Relaxed structures from a DFT study of Mg on B's site at the coherent twin boundary on (111) in BAs (F-43m); a rotation twin

They can include metastable forms, forms that only their symmetry keeps from distorting, and reference structures, such as a clean host or a free molecule. Many lattices were held, and may come from another functional. Learned potentials proposed many of the starting structures, and made any amorphous part.

A periodic cell with the fault and a point defect at one site (144 As, 143 B and 1 Mg atoms, charge -1), relaxed in r2SCAN:
288
Lattice="10.1538 -5.8623 0 0 11.7246 0 0 0 33.2042" pbc="T T T"
As 10.152 -5.862 2.049
As 5.075 -2.93 2.046
As 8.461 -2.931 2.046
As 3.383 0.001 2.049
As 6.768 0 2.049
As 1.691 2.931 2.049
As 5.075 2.931 2.049
As 8.459 2.931 2.046
As -0.001 5.862 2.046
As 3.383 5.863 2.049
As 6.767 5.862 2.046
As 1.691 8.795 2.046
B 6.768 -3.908 2.729
B 1.691 -0.976 2.738
B 5.075 -0.976 2.738
B 8.461 -0.977 2.736
B -0.001 1.954 2.738
B 3.383 1.954 2.74
B 6.767 1.954 2.738
B 10.152 1.954 2.729
B 1.691 4.885 2.738
B 5.075 4.885 2.738
B 8.459 4.885 2.736
B 3.383 7.818 2.736
As 6.768 -3.908 4.794
As 10.152 -3.908 4.808
As 1.691 -0.977 4.808
As 5.076 -0.977 4.808
As 8.462 -0.978 4.805
As 3.383 1.954 4.81
As 6.768 1.954 4.808
As 10.153 1.954 4.794
As 1.691 4.885 4.808
As 5.075 4.885 4.808
As 8.459 4.884 4.805
As 3.383 7.818 4.805
B 3.384 -1.954 5.497
B 6.769 -1.959 5.488
B 1.691 0.977 5.5
B 5.076 0.977 5.5
B 8.465 0.978 5.488
B -0.001 3.908 5.497
B 3.384 3.908 5.5
B 6.768 3.908 5.497
B 10.151 3.903 5.488
B 1.688 6.843 5.488
B 5.079 6.843 5.488
B 8.455 6.841 5.488
As 3.384 -1.953 7.567
As 6.773 -1.961 7.554
As 1.687 0.974 7.57
As 5.08 0.975 7.57
As 8.469 0.976 7.554
As 0 3.907 7.567
As 3.384 3.913 7.57
As 6.767 3.907 7.567
As 10.148 3.901 7.554
As 1.688 6.847 7.554
As 5.08 6.847 7.554
As 8.453 6.838 7.554
B 6.79 -0.012 8.229
B 3.384 5.886 8.229
B 10.132 5.85 8.229
B 5.079 -2.927 8.255
B 8.463 -2.936 8.255
B 3.384 -0.002 8.262
B 1.69 2.932 8.263
B 5.079 2.932 8.262
B 8.459 2.927 8.255
B 0.004 5.863 8.255
B 6.764 5.863 8.255
B 1.689 8.797 8.255
As 6.796 -0.016 10.307
As 10.127 5.847 10.306
As 3.385 5.893 10.306
As 5.081 -2.927 10.352
As 8.463 -2.937 10.352
As 3.385 -0.001 10.358
As 1.692 2.931 10.359
As 5.078 2.931 10.358
As 8.46 2.925 10.352
As 0.006 5.863 10.352
As 6.763 5.863 10.352
As 1.688 8.797 10.352
B 3.384 -1.955 11.049
B 6.777 -1.958 11.046
B 1.643 0.948 11.001
B 5.126 0.948 11.001
B 8.469 0.972 11.046
B 0 3.908 11.049
B 6.77 3.908 11.048
B 10.146 3.904 11.046
B 3.385 3.965 11.001
B 1.693 6.847 11.046
B 5.076 6.847 11.046
B 8.454 6.834 11.046
As 1.478 0.852 13.032
As 5.293 0.852 13.032
As 3.386 4.156 13.032
As 6.799 -1.99 13.127
As 3.385 -1.947 13.123
As 8.507 0.968 13.127
As 0.007 3.904 13.123
As 6.763 3.904 13.123
As 10.125 3.873 13.127
As 8.417 6.831 13.127
As 1.678 6.882 13.128
As 5.093 6.882 13.128
B 6.77 -3.909 13.813
B 10.086 -3.927 13.803
B 5.127 -1.028 13.803
B 8.472 -0.983 13.812
B 6.839 1.936 13.803
Mg 3.386 1.953 13.84
B 8.452 4.879 13.812
B 1.674 4.953 13.803
B 5.097 4.953 13.803
B 0.001 7.816 13.813
B 3.385 7.827 13.812
B 1.643 10.696 13.803
As 6.771 -3.909 15.894
As 1.692 -0.975 15.892
As 5.08 -0.975 15.892
As 8.468 -0.981 15.891
As 0.003 1.95 15.892
As 6.769 1.95 15.892
As 1.697 4.885 15.892
As 5.075 4.885 15.892
As 8.458 4.882 15.891
As 0.001 7.816 15.894
As 3.386 7.821 15.891
As 3.386 1.953 16.187
B 5.079 -2.928 16.587
B 8.466 -2.935 16.587
B 6.774 -0.003 16.585
B 8.46 2.928 16.587
B 0.005 5.86 16.587
B 3.386 5.866 16.585
B 6.767 5.86 16.587
B 10.151 5.859 16.585
B 1.693 8.796 16.587
B 3.386 -0.033 16.66
B 1.666 2.946 16.66
B 5.105 2.946 16.66
As 8.462 -2.93 18.666
As 0.001 -0.001 18.661
As 3.386 -0.038 18.707
As 6.772 -0.001 18.661
As 1.661 2.949 18.708
As 5.111 2.949 18.707
As 8.464 2.933 18.666
As -0.001 5.862 18.666
As 3.386 5.863 18.661
As 6.773 5.862 18.666
As 1.695 8.79 18.666
As 5.077 8.791 18.666
B 8.463 -4.884 19.355
B 6.769 -1.955 19.355
B 10.136 -1.944 19.391
B 1.69 0.974 19.363
B 5.082 0.974 19.363
B 8.462 0.978 19.355
B 3.386 3.912 19.363
B 6.79 3.919 19.39
B 1.692 6.837 19.355
B 5.08 6.837 19.355
B 3.386 9.747 19.39
B 0.003 9.769 19.355
As 8.464 -4.885 21.429
As 6.769 -1.954 21.429
As 10.143 -1.948 21.448
As 1.691 0.975 21.432
As 5.081 0.975 21.432
As 8.462 0.977 21.429
As 3.386 3.911 21.433
As 6.783 3.915 21.448
As 1.694 6.837 21.429
As 5.079 6.837 21.429
As 0.003 9.77 21.428
As 3.386 9.756 21.448
B 6.77 -3.909 22.119
B 10.153 -3.907 22.124
B 5.078 -0.98 22.124
B 8.455 -0.973 22.131
B 3.386 1.953 22.119
B 6.773 1.955 22.124
B 1.691 4.886 22.125
B 5.081 4.886 22.124
B 8.47 4.889 22.131
B 0.001 7.816 22.119
B 3.386 7.807 22.131
B 1.694 10.744 22.124
As 6.77 -3.909 24.189
As 1.693 -0.978 24.192
As 5.078 -0.978 24.192
As 8.458 -0.975 24.195
As 0 1.954 24.192
As 3.385 1.954 24.188
As 6.771 1.954 24.192
As 1.693 4.886 24.192
As 5.078 4.886 24.192
As 8.467 4.888 24.195
As 0.001 7.816 24.189
As 3.385 7.811 24.195
B 8.461 -2.931 24.883
B 0.003 0.001 24.887
B 3.385 -0.001 24.881
B 6.768 0.001 24.887
B 1.693 2.931 24.881
B 5.078 2.931 24.881
B 8.463 2.932 24.883
B -0.001 5.863 24.883
B 3.385 5.859 24.887
B 6.771 5.862 24.883
B 1.693 8.792 24.883
B 5.077 8.792 24.883
As 5.077 -2.932 26.974
As 8.461 -2.931 26.974
As 0.001 0.001 26.976
As 3.384 0 26.973
As 6.768 0.001 26.976
As 1.692 2.931 26.973
As 5.076 2.931 26.973
As 8.462 2.931 26.974
As -0.001 5.863 26.974
As 3.384 5.861 26.976
As 6.769 5.863 26.974
As 1.692 8.793 26.974
B 6.769 -3.908 27.67
B 1.693 -0.977 27.669
B 5.076 -0.977 27.669
B 8.461 -0.977 27.669
B 0 1.955 27.669
B 3.384 1.954 27.668
B 6.769 1.955 27.669
B 1.692 4.885 27.67
B 5.077 4.885 27.669
B 8.462 4.886 27.669
B 0 7.817 27.67
B 3.384 7.816 27.669
As 6.768 -3.908 29.735
As 10.153 -3.908 29.735
As 1.691 -0.977 29.735
As 5.075 -0.977 29.735
As 8.46 -0.977 29.735
As 3.383 1.954 29.734
As 6.768 1.955 29.735
As 10.153 1.954 29.735
As 1.691 4.885 29.735
As 5.076 4.885 29.735
As 8.46 4.886 29.735
As 3.383 7.817 29.735
B 8.461 -4.885 30.424
B 3.383 -1.954 30.424
B 6.768 -1.954 30.424
B 1.691 0.978 30.424
B 5.076 0.978 30.424
B 8.46 0.977 30.424
B -0.001 3.909 30.424
B 3.383 3.909 30.424
B 6.768 3.909 30.424
B 10.153 3.909 30.424
B 1.691 6.84 30.424
B 5.076 6.84 30.424
As 8.46 -4.885 32.493
As 3.383 -1.953 32.492
As 6.768 -1.954 32.493
As 10.153 -1.954 32.493
As 1.691 0.977 32.493
As 5.075 0.977 32.493
As 8.46 0.977 32.493
As 3.383 3.908 32.494
As 6.767 3.908 32.492
As 10.152 3.909 32.493
As 1.691 6.84 32.493
As 5.075 6.84 32.493
B 10.152 -5.862 33.183
B 5.075 -2.93 33.181
B 8.461 -2.931 33.181
B 3.383 0.001 33.183
B 6.768 0 33.183
B 10.153 0 33.181
B 1.691 2.931 33.183
B 5.075 2.931 33.183
B 8.459 2.932 33.181
B 3.383 5.863 33.183
B 6.767 5.862 33.181
B 1.691 8.795 33.181

A periodic cell with the fault and a point defect at one site (144 As, 143 B and 1 Mg atoms, charge -1), relaxed in r2SCAN:
288
Lattice="10.1538 -5.8623 0 0 11.7246 0 0 0 33.2042" pbc="T T T"
As 3.384 -0.251 1.954
As 0.007 0.004 2.048
As 6.762 0.004 2.048
As 1.475 3.057 1.954
As 5.294 3.056 1.954
As 3.385 5.854 2.048
As 8.416 -2.924 2.052
As 10.124 0.035 2.052
As 8.507 2.939 2.052
As 6.799 5.897 2.052
As 1.676 8.75 2.052
As 5.092 8.75 2.052
B 6.769 -3.908 2.738
B 10.085 -3.891 2.729
B 5.096 -1.046 2.729
B 8.452 -0.972 2.737
B 6.838 1.972 2.729
B 1.643 4.936 2.729
B 5.127 4.936 2.729
B 8.472 4.891 2.737
B 0 7.816 2.738
B 3.384 7.805 2.737
B 1.673 10.679 2.729
Mg 3.384 1.954 2.755
As 6.769 -3.908 4.818
As 1.696 -0.977 4.817
As 5.073 -0.977 4.818
As 8.457 -0.975 4.816
As 0.002 1.957 4.817
As 6.767 1.957 4.817
As 1.69 4.882 4.818
As 5.078 4.882 4.817
As 8.466 4.888 4.816
As 0 7.816 4.819
As 3.384 7.811 4.816
As 3.385 1.954 5.102
B 8.464 -4.883 5.512
B 6.765 -1.953 5.512
B 10.15 -1.952 5.511
B 8.459 0.98 5.512
B 6.773 3.91 5.511
B 1.691 6.835 5.512
B 5.078 6.835 5.512
B 0.004 9.772 5.512
B 3.384 9.766 5.511
B 1.667 0.963 5.582
B 5.102 0.963 5.582
B 3.385 3.937 5.582
As 3.384 -1.954 7.586
As 6.771 -1.954 7.589
As 10.152 -1.954 7.586
As 1.66 0.959 7.628
As 5.108 0.959 7.628
As 8.462 0.975 7.589
As 3.384 3.945 7.628
As 6.769 3.909 7.586
As 10.151 3.909 7.59
As 1.693 6.842 7.589
As 5.075 6.842 7.589
As 8.46 6.837 7.589
B 5.079 -2.93 8.28
B 8.461 -2.934 8.28
B 3.384 -0.003 8.287
B 6.788 -0.011 8.314
B 1.689 2.933 8.287
B 5.079 2.933 8.287
B 8.461 2.929 8.28
B 0.002 5.864 8.28
B 3.384 5.884 8.314
B 6.766 5.864 8.28
B 10.135 5.852 8.314
B 1.69 8.795 8.28
As 5.078 -2.929 10.375
As 8.462 -2.933 10.375
As 3.384 -0.002 10.379
As 6.78 -0.006 10.393
As 1.69 2.933 10.379
As 5.079 2.933 10.379
As 8.461 2.929 10.375
As 0.002 5.863 10.375
As 3.384 5.875 10.393
As 6.767 5.863 10.375
As 10.142 5.856 10.393
As 1.691 8.795 10.375
B 3.384 -1.955 11.073
B 6.771 -1.958 11.079
B 10.152 -1.954 11.073
B 1.689 0.976 11.074
B 5.079 0.976 11.074
B 8.466 0.977 11.079
B 3.384 3.912 11.074
B 6.77 3.909 11.073
B 10.151 3.904 11.079
B 1.689 6.844 11.079
B 5.079 6.844 11.079
B 8.456 6.839 11.079
As 8.458 -4.884 13.143
As 3.384 -1.955 13.139
As 6.77 -1.957 13.143
As 1.692 0.977 13.14
As 5.077 0.977 13.14
As 8.464 0.978 13.143
As -0.001 3.909 13.139
As 3.384 3.909 13.14
As 6.77 3.909 13.139
As 1.69 6.842 13.143
As 5.079 6.842 13.143
As -0.001 9.768 13.143
B 6.769 -3.908 13.837
B 10.153 -3.908 13.83
B 1.692 -0.977 13.83
B 5.077 -0.977 13.83
B 8.461 -0.977 13.831
B 3.384 1.954 13.829
B 6.77 1.955 13.83
B 1.691 4.886 13.83
B 5.077 4.886 13.83
B 8.461 4.885 13.831
B 0 7.817 13.837
B 3.384 7.817 13.831
As 6.769 -3.908 15.902
As 1.692 -0.977 15.899
As 5.077 -0.977 15.899
As 8.462 -0.977 15.9
As 0 1.954 15.899
As 3.385 1.954 15.898
As 6.769 1.954 15.899
As 1.692 4.885 15.899
As 5.077 4.885 15.899
As 8.461 4.885 15.9
As 0 7.817 15.902
As 3.385 7.817 15.9
B 5.077 -2.931 16.59
B 8.461 -2.931 16.59
B 0 0 16.589
B 3.384 0 16.589
B 6.769 0 16.589
B 1.692 2.931 16.589
B 5.077 2.931 16.589
B 8.461 2.931 16.59
B 0 5.862 16.59
B 3.384 5.862 16.589
B 6.769 5.862 16.59
B 1.692 8.794 16.59
As 5.077 -2.931 18.659
As 8.462 -2.931 18.658
As 0 0 18.658
As 3.385 0 18.658
As 6.769 0 18.658
As 1.692 2.931 18.658
As 5.077 2.931 18.658
As 8.461 2.931 18.659
As 0 5.862 18.658
As 3.385 5.862 18.658
As 6.769 5.862 18.659
As 1.693 8.794 18.658
B 8.461 -4.886 19.348
B 3.384 -1.954 19.348
B 6.769 -1.954 19.348
B 1.692 0.977 19.348
B 5.077 0.977 19.348
B 8.461 0.977 19.348
B 0 3.908 19.348
B 3.384 3.908 19.348
B 6.769 3.908 19.348
B 1.692 6.839 19.348
B 5.077 6.839 19.348
B 0 9.77 19.348
As 8.462 -4.886 21.417
As 3.385 -1.954 21.416
As 6.769 -1.955 21.417
As 1.693 0.977 21.417
As 5.077 0.977 21.417
As 8.462 0.976 21.417
As 0 3.908 21.416
As 3.385 3.907 21.417
As 6.769 3.908 21.417
As 1.692 6.839 21.417
As 5.077 6.839 21.417
As 0 9.77 21.417
B 6.769 -3.909 22.106
B 1.693 -0.978 22.106
B 5.076 -0.978 22.106
B 8.462 -0.978 22.106
B 0 1.954 22.106
B 3.385 1.954 22.107
B 6.769 1.954 22.106
B 1.692 4.884 22.106
B 5.077 4.884 22.106
B 8.461 4.885 22.106
B 0 7.816 22.106
B 3.384 7.816 22.106
As 6.77 -3.909 24.174
As 1.693 -0.978 24.173
As 5.077 -0.978 24.173
As 8.461 -0.977 24.174
As 0.001 1.954 24.173
As 3.385 1.953 24.175
As 6.769 1.954 24.173
As 1.692 4.884 24.173
As 5.077 4.884 24.173
As 8.462 4.885 24.174
As 0 7.816 24.174
As 3.385 7.815 24.173
B 5.077 -2.932 24.864
B 8.461 -2.932 24.864
B 0.002 0 24.861
B 3.385 -0.001 24.865
B 6.768 0 24.861
B 1.692 2.93 24.865
B 5.077 2.93 24.865
B 8.462 2.93 24.864
B 0 5.862 24.864
B 3.385 5.86 24.861
B 6.769 5.862 24.864
B 1.692 8.793 24.864
As 0.004 0.001 26.949
As 6.766 0.001 26.949
As 3.385 5.857 26.949
As 8.461 -2.931 26.955
As 3.385 -0.001 26.958
As 10.153 0 26.955
As 1.693 2.93 26.958
As 5.077 2.93 26.958
As 8.463 2.931 26.955
As 6.771 5.862 26.955
As 1.693 8.791 26.955
As 5.077 8.791 26.955
B 1.692 -0.978 27.649
B 5.078 -0.978 27.649
B 8.454 -0.973 27.64
B 0 1.953 27.649
B 6.77 1.953 27.649
B 1.693 4.885 27.649
B 5.077 4.885 27.649
B 8.47 4.889 27.64
B 3.385 7.807 27.64
B 6.77 -3.909 27.651
B 3.385 1.953 27.655
B 0 7.816 27.651
As 6.77 -3.909 29.72
As 5.075 -0.98 29.716
As 8.449 -0.971 29.702
As -0.001 1.957 29.716
As 3.385 1.954 29.726
As 6.77 1.957 29.716
As 1.689 4.884 29.716
As 5.081 4.884 29.716
As 8.474 4.892 29.702
As 0 7.816 29.72
As 3.385 7.801 29.702
As 1.695 10.744 29.716
B 8.465 -4.883 30.407
B 6.766 -1.954 30.407
B 10.132 -1.942 30.379
B 1.691 0.975 30.413
B 5.079 0.975 30.413
B 8.459 0.979 30.406
B 3.385 3.91 30.413
B 6.792 3.92 30.379
B 1.692 6.835 30.407
B 5.078 6.835 30.406
B 3.385 9.744 30.379
B 0.004 9.771 30.407
As 10.129 -1.94 32.436
As 6.795 3.922 32.436
As 3.385 9.741 32.436
As 8.464 -4.882 32.482
As 6.764 -1.955 32.482
As 1.692 0.976 32.487
As 5.078 0.976 32.488
As 8.459 0.981 32.482
As 3.385 3.909 32.487
As 1.69 6.834 32.482
As 5.08 6.834 32.482
As 0.005 9.77 32.482
B 3.385 -0.057 33.124
B 1.643 2.96 33.124
B 5.127 2.959 33.124
B 8.455 -2.927 33.171
B 0.001 0 33.176
B 6.769 0 33.176
B 10.147 0.003 33.171
B 8.468 2.936 33.171
B 3.385 5.862 33.176
B 6.777 5.865 33.171
B 1.693 8.785 33.171
B 5.076 8.785 33.171

A periodic cell with the fault and a point defect at one site (144 As, 143 B and 1 Mg atoms, charge -1), relaxed in r2SCAN:
288
Lattice="10.1538 -5.8623 0 0 11.7246 0 0 0 33.2042" pbc="T T T"
Mg 0.001 0 -0.002
As 5.073 -2.928 2.053
As 8.461 -2.934 2.054
As 3.384 0.003 2.054
As 6.77 0 2.055
As 1.695 2.928 2.054
As 5.083 2.934 2.053
As 8.466 2.932 2.054
As 0.001 5.857 2.053
As 3.386 5.862 2.055
As 6.772 5.866 2.054
As 1.69 8.794 2.054
As 0.001 0 2.345
B 6.767 -3.906 2.747
B 5.075 -0.974 2.749
B 8.462 -0.981 2.749
B 3.389 1.956 2.747
B 6.775 1.956 2.749
B 1.695 4.882 2.749
B 5.081 4.889 2.749
B 0.001 7.813 2.747
B 3.382 7.818 2.749
B 1.72 -0.992 2.821
B 0.001 1.985 2.821
B 8.436 4.871 2.821
As 6.769 -3.908 4.823
As 5.079 -0.979 4.828
As 8.464 -0.974 4.828
As 3.386 1.955 4.823
As 6.767 1.955 4.827
As 1.692 4.888 4.828
As 5.076 4.883 4.828
As 0.001 7.816 4.823
As 3.388 7.817 4.827
As 1.726 -0.995 4.868
As 0.001 1.992 4.868
As 8.43 4.867 4.868
B 8.459 -4.883 5.524
B 6.772 -1.953 5.517
B 1.696 0.979 5.524
B 5.077 0.976 5.516
B 8.461 0.979 5.517
B 3.384 3.909 5.517
B 1.694 6.841 5.517
B 5.078 6.838 5.517
B 0.001 9.767 5.524
B 3.405 -1.965 5.551
B 0.001 3.93 5.551
B 6.751 3.898 5.551
As 8.459 -4.884 7.592
As 3.397 -1.961 7.606
As 6.771 -1.954 7.589
As 1.695 0.979 7.592
As 5.076 0.977 7.589
As 8.462 0.979 7.589
As 0 3.923 7.606
As 3.384 3.908 7.589
As 6.757 3.901 7.606
As 1.693 6.841 7.589
As 5.078 6.839 7.589
As 0 9.768 7.592
B 5.085 -2.935 8.293
B 8.463 -2.928 8.285
B 0.001 0.001 8.28
B 3.387 -0.002 8.285
B 6.77 0 8.281
B 1.692 2.935 8.285
B 5.07 2.927 8.293
B 8.459 2.931 8.285
B 0 5.871 8.293
B 3.385 5.863 8.281
B 6.767 5.861 8.285
B 1.696 8.793 8.286
As 5.081 -2.933 10.379
As 8.461 -2.93 10.376
As 0 0 10.373
As 3.386 0 10.376
As 6.769 0 10.374
As 1.693 2.933 10.376
As 5.073 2.929 10.38
As 8.461 2.931 10.376
As 0 5.868 10.38
As 3.385 5.863 10.374
As 6.768 5.862 10.376
As 1.693 8.793 10.376
B 8.461 -4.885 11.07
B 3.386 -1.955 11.071
B 6.77 -1.953 11.073
B 1.692 0.977 11.07
B 5.077 0.976 11.073
B 8.46 0.978 11.073
B 0 3.91 11.071
B 3.383 3.909 11.073
B 6.768 3.908 11.071
B 1.693 6.84 11.073
B 5.077 6.838 11.073
B 0 9.771 11.07
As 8.461 -4.885 13.136
As 3.385 -1.954 13.137
As 6.769 -1.953 13.137
As 1.692 0.978 13.136
As 5.077 0.977 13.137
As 8.46 0.978 13.138
As 0 3.909 13.137
As 3.384 3.909 13.138
As 6.768 3.908 13.137
As 1.693 6.84 13.138
As 5.076 6.839 13.137
As 0 9.771 13.136
B 6.769 -3.908 13.826
B 1.692 -0.977 13.826
B 5.077 -0.977 13.827
B 8.461 -0.976 13.827
B -0.001 1.954 13.826
B 3.384 1.954 13.826
B 6.768 1.954 13.827
B 1.692 4.886 13.827
B 5.076 4.886 13.827
B 8.461 4.886 13.826
B -0.001 7.817 13.826
B 3.384 7.817 13.827
As 6.769 -3.908 15.895
As 1.692 -0.977 15.895
As 5.076 -0.977 15.895
As 8.461 -0.976 15.895
As 0 1.955 15.895
As 3.384 1.955 15.895
As 6.769 1.955 15.895
As 1.692 4.886 15.895
As 5.077 4.886 15.895
As 8.461 4.886 15.895
As 0 7.817 15.895
As 3.384 7.817 15.895
B 5.076 -2.931 16.585
B 8.461 -2.931 16.584
B -0.001 0 16.584
B 3.384 0 16.585
B 6.769 0 16.584
B 1.692 2.931 16.585
B 5.076 2.932 16.585
B 8.461 2.932 16.585
B -0.001 5.863 16.585
B 3.384 5.863 16.585
B 6.769 5.863 16.585
B 1.692 8.794 16.585
As 5.077 -2.931 18.653
As 8.462 -2.931 18.654
As 0 0.001 18.654
As 3.384 0.001 18.654
As 6.769 0.001 18.654
As 1.692 2.932 18.654
As 5.077 2.932 18.653
As 8.462 2.932 18.654
As 0 5.863 18.654
As 3.385 5.863 18.654
As 6.769 5.863 18.654
As 1.692 8.794 18.654
B 8.461 -4.885 19.344
B 3.384 -1.953 19.343
B 6.769 -1.954 19.342
B 1.692 0.978 19.344
B 5.077 0.978 19.342
B 8.462 0.977 19.342
B 0 3.908 19.343
B 3.385 3.908 19.342
B 6.769 3.909 19.343
B 1.692 6.84 19.342
B 5.077 6.84 19.342
B 0 9.771 19.344
As 8.462 -4.885 21.413
As 3.384 -1.953 21.413
As 6.769 -1.954 21.411
As 1.692 0.977 21.413
As 5.078 0.978 21.411
As 8.462 0.977 21.411
As 0 3.908 21.413
As 3.386 3.909 21.411
As 6.77 3.909 21.413
As 1.692 6.839 21.411
As 5.077 6.84 21.411
As 0 9.771 21.413
B 6.769 -3.908 22.101
B 1.692 -0.976 22.103
B 5.077 -0.975 22.099
B 8.46 -0.978 22.099
B 0 1.954 22.103
B 3.385 1.955 22.101
B 6.771 1.954 22.099
B 1.694 4.885 22.099
B 5.077 4.887 22.099
B 8.462 4.886 22.103
B 0 7.816 22.101
B 3.383 7.816 22.099
As 6.767 -3.907 24.17
As 1.692 -0.976 24.172
As 5.077 -0.974 24.166
As 8.461 -0.979 24.166
As 0.001 1.954 24.172
As 3.388 1.956 24.17
As 6.772 1.954 24.166
As 1.695 4.883 24.166
As 5.078 4.888 24.166
As 8.463 4.886 24.172
As 0 7.814 24.17
As 3.382 7.816 24.166
B 5.07 -2.927 24.851
B 8.461 -2.931 24.859
B 0 0 24.866
B 3.385 0.001 24.859
B 6.77 0 24.86
B 1.693 2.931 24.859
B 5.084 2.935 24.851
B 8.462 2.931 24.859
B 0 5.854 24.851
B 3.385 5.862 24.86
B 6.769 5.863 24.859
B 1.692 8.793 24.859
As 5.065 -2.924 26.937
As 5.09 2.939 26.937
As 0.001 5.848 26.937
As 8.458 -2.932 26.951
As 0.001 0 26.961
As 3.387 0.004 26.951
As 6.77 0 26.954
As 1.697 2.93 26.951
As 8.465 2.928 26.951
As 3.385 5.862 26.954
As 6.769 5.867 26.951
As 1.69 8.79 26.951
B 6.748 -3.895 27.621
B 5.075 -0.974 27.646
B 8.461 -0.981 27.646
B 3.408 1.967 27.621
B 6.774 1.955 27.647
B 1.694 4.882 27.647
B 5.08 4.888 27.647
B 0.001 7.791 27.621
B 3.382 7.818 27.646
B 1.695 -0.978 27.653
B 0.001 1.957 27.653
B 8.46 4.884 27.653
As 6.745 -3.894 29.675
As 1.694 -0.977 29.725
As 5.075 -0.973 29.719
As 8.46 -0.981 29.719
As 0.001 1.955 29.724
As 3.41 1.968 29.675
As 6.775 1.954 29.719
As 1.696 4.881 29.719
As 5.08 4.89 29.719
As 8.462 4.885 29.724
As 0.001 7.788 29.675
As 3.38 7.816 29.719
B 8.414 -4.857 30.362
B 3.385 -1.954 30.412
B 6.763 -1.951 30.408
B 1.742 1.006 30.362
B 5.085 0.982 30.408
B 8.463 0.969 30.408
B 0.001 3.908 30.412
B 3.393 3.912 30.408
B 6.771 3.909 30.412
B 1.693 6.832 30.408
B 5.071 6.844 30.408
B 0.001 9.714 30.362
As 8.246 -4.76 32.396
As 1.91 1.102 32.396
As 0.001 9.522 32.396
As 3.379 -1.95 32.489
As 6.741 -1.919 32.493
As 8.447 0.935 32.493
As 5.123 0.985 32.493
As 0.001 3.9 32.489
As 3.415 3.944 32.493
As 6.777 3.912 32.489
As 1.709 6.797 32.493
As 5.033 6.847 32.493
B 5.068 -2.925 33.178
B 8.413 -2.88 33.169
B 3.455 0.018 33.169
B 6.77 0 33.179
B 5.088 2.937 33.178
B 8.444 2.863 33.169
B 1.744 2.982 33.169
B 0.001 5.851 33.178
B 3.386 5.863 33.179
B 6.702 5.88 33.169
B 1.712 8.726 33.169
